KRbBr2F2 (Cmme)

KRbBr2F2 was built from CsIF (I4/mmm; itself a constructed crystal) by replacing Cs by Rb, then replacing I by Br, then making a 2 + 2 superlattice of Rb and K (110) planes (on the ordered crystal's own axes).

Method
HSE06: hybrid DFT (VASP), gave the structure
G0W0@r2SCAN: many-body GW (VASP), at the HSE06 geometry
r2SCAN: meta-GGA DFT (VASP), relaxed for itself

Computing times, on virtual CPUs of a shared Intel Xeon server
Method | k-points | One run
HSE06 (VASP) | 2×2×1 | 6.6 min on 8 CPUs
r2SCAN (VASP) | 4×4×2 | 4.7 min on 16 CPUs
TM (VASP) | 4×4×2 | 6.1 min on 12 CPUs
M05-2X (VASP) | 2×2×1 | 4.3 min on 16 CPUs
G0W0@r2SCAN (VASP) | 2×2×1 | 47 min on 16 CPUs
One run is the wall time to compute the 24-atom cell from scratch, at fixed geometry with those k-points, plus any analysis of its bands, orbitals and charges, which differs between methods. Semilocal runs correct the energies, forces and stresses of HSE06 (VASP) for a coarse k-mesh, and a single run's time leaves them out.

The G0W0@r2SCAN gap is rough, as its basis and k-mesh aren't fully converged. The formation energy's elemental references include the Br2 molecule. The HSE06 k-mesh is coarse, which can put its gap about 0.1 eV off.

Structure
data_KRbBr2F2
_symmetry_space_group_name_H-M 'Cmme'
_symmetry_Int_Tables_number 67
_cell_length_a 5.655
_cell_length_b 19.727
_cell_length_c 11.245
_cell_angle_alpha 90
_cell_angle_beta 90
_cell_angle_gamma 90
loop_
_atom_site_label
_atom_site_fract_x
_atom_site_fract_y
_atom_site_fract_z
F1 0 0.0624 0.118
F2 0 0.0638 0.6332
Br1 0 0.1909 0.1201
Br2 0 0.1909 0.6302
K1 0 0.5711 0.1219
Rb1 0 0.0767 0.3721

K has 5 F at 2.63 to 2.83 Å; Rb has 5 F at 2.77 to 2.95 Å.

Stability
At 0 K, the machine-learned potential PET-MAD-S 1.6+D3(BJ) finds no imaginary vibration in a supercell of 48 atoms.

Properties
Band gap (eV): HSE06 gives 3.53, G0W0@r2SCAN gives 5.48, r2SCAN gives 2.41
Formation energy (eV/atom): HSE06 gives −1.884, r2SCAN gives −2.031
Volume per atom (Å³): HSE06 gives 26.13, r2SCAN gives 25.28
Harmonic-mean electron mass (m_e): r2SCAN gives 1.235

In HSE06 the gap is indirect; the valence edge is mainly Br p; the conduction edge is mainly Br p.